Relaxed structures: Zn3Al2S5Se

In Zn3Al2S5Se, every Zn atom was replaced by Mg, Ca or Cd. Each began in the structure of Zn3Al2S5Se, and the atoms and the lattice relaxed within its symmetry.

Mg3Al2S5Se (R3), relaxed in PBEsol (GPAW):
{"group": "R3", "cell": {"a": 6.907, "c": 18.567}, "sites": [["Al", "3a", 0, 0, 0.1686], ["Al", "3a", 0, 0, 0.5053], ["Mg", "9b", 0.005, 0.3182, 0.998], ["S", "3a", 0, 0, 0.2906], ["S", "3a", 0, 0, 0.6284], ["S", "9b", 0.0533, 0.3351, 0.1296], ["Se", "3a", 0, 0, 0.9352]]}

Mg3Al2S5Se (R3), relaxed in r2SCAN (VASP):
{"group": "R3", "cell": {"a": 6.923, "c": 18.641}, "sites": [["Al", "3a", 0, 0, 0.4945], ["Al", "3a", 0, 0, 0.8317], ["Mg", "9b", 0.0178, 0.3456, 0.6685], ["S", "3a", 0, 0, 0.3721], ["S", "3a", 0, 0, 0.7107], ["S", "9b", 0.0022, 0.3942, 0.2045], ["Se", "3a", 0, 0, 0.0612]]}

Ca3Al2S5Se (R3), relaxed in PBEsol (GPAW):
{"group": "R3", "cell": {"a": 6.998, "c": 19.111}, "sites": [["Al", "3a", 0, 0, 0.1697], ["Al", "3a", 0, 0, 0.5006], ["Ca", "9b", 0.018, 0.3437, 0.6814], ["S", "3a", 0, 0, 0.2845], ["S", "3a", 0, 0, 0.6155], ["S", "9b", 0.0005, 0.6056, 0.7872], ["Se", "3a", 0, 0, 0.9347]]}

Ca3Al2S5Se (R3), relaxed in r2SCAN (VASP):
{"group": "R3", "cell": {"a": 7.057, "c": 19.272}, "sites": [["Al", "3a", 0, 0, 0.1697], ["Al", "3a", 0, 0, 0.5011], ["Ca", "9b", 0.0166, 0.3428, 0.6808], ["S", "3a", 0, 0, 0.2831], ["S", "3a", 0, 0, 0.6147], ["S", "9b", 0.0002, 0.5988, 0.7882], ["Se", "3a", 0, 0, 0.9355]]}

Cd3Al2S5Se (R3), relaxed in PBEsol (GPAW):
{"group": "R3", "cell": {"a": 6.986, "c": 18.858}, "sites": [["Al", "3a", 0, 0, 0.4945], ["Al", "3a", 0, 0, 0.8299], ["Cd", "9b", 0.0286, 0.3569, 0.6675], ["S", "3a", 0, 0, 0.3733], ["S", "3a", 0, 0, 0.7105], ["S", "9b", 0.0004, 0.3885, 0.2017], ["Se", "3a", 0, 0, 0.0734]]}

Cd3Al2S5Se (R3), relaxed in r2SCAN (VASP):
{"group": "R3", "cell": {"a": 7.064, "c": 18.98}, "sites": [["Al", "3a", 0, 0, 0.1711], ["Al", "3a", 0, 0, 0.5062], ["Cd", "9b", 0.0046, 0.3096, 0.999], ["S", "3a", 0, 0, 0.2889], ["S", "3a", 0, 0, 0.6262], ["S", "9b", 0.0727, 0.3338, 0.1315], ["Se", "3a", 0, 0, 0.927]]}

Cd3Al2S5Se (R3), held on the lattice of Zn3Al2S5Se, relaxed in HSE06 (VASP):
{"group": "R3", "cell": {"a": 6.677, "c": 18.4}, "sites": [["Al", "3a", 0, 0, 0.4955], ["Al", "3a", 0, 0, 0.8279], ["Cd", "9b", 0.0381, 0.3699, 0.6661], ["S", "3a", 0, 0, 0.3747], ["S", "3a", 0, 0, 0.7088], ["S", "9b", 0.0359, 0.3345, 0.5335], ["Se", "3a", 0, 0, 0.0833]]}

Cd3Al2S5Se (R3), held on the lattice of Zn3Al2S5Se, relaxed in PBEsol (GPAW):
{"group": "R3", "cell": {"a": 6.585, "c": 18.26}, "sites": [["Al", "3a", 0, 0, 0.4962], ["Al", "3a", 0, 0, 0.8285], ["Cd", "9b", 0.0421, 0.3735, 0.6655], ["S", "3a", 0, 0, 0.3742], ["S", "3a", 0, 0, 0.7078], ["S", "9b", 0.0197, 0.3347, 0.5335], ["Se", "3a", 0, 0, 0.0855]]}

Cd3Al2S5Se (R3), held on the lattice of Zn3Al2S5Se, relaxed in r2SCAN (VASP):
{"group": "R3", "cell": {"a": 6.631, "c": 18.367}, "sites": [["Al", "3a", 0, 0, 0.1723], ["Al", "3a", 0, 0, 0.5045], ["Cd", "9b", 0.0013, 0.2937, 0.001], ["S", "3a", 0, 0, 0.2914], ["S", "3a", 0, 0, 0.6252], ["S", "9b", 0.0012, 0.3657, 0.7998], ["Se", "3a", 0, 0, 0.915]]}
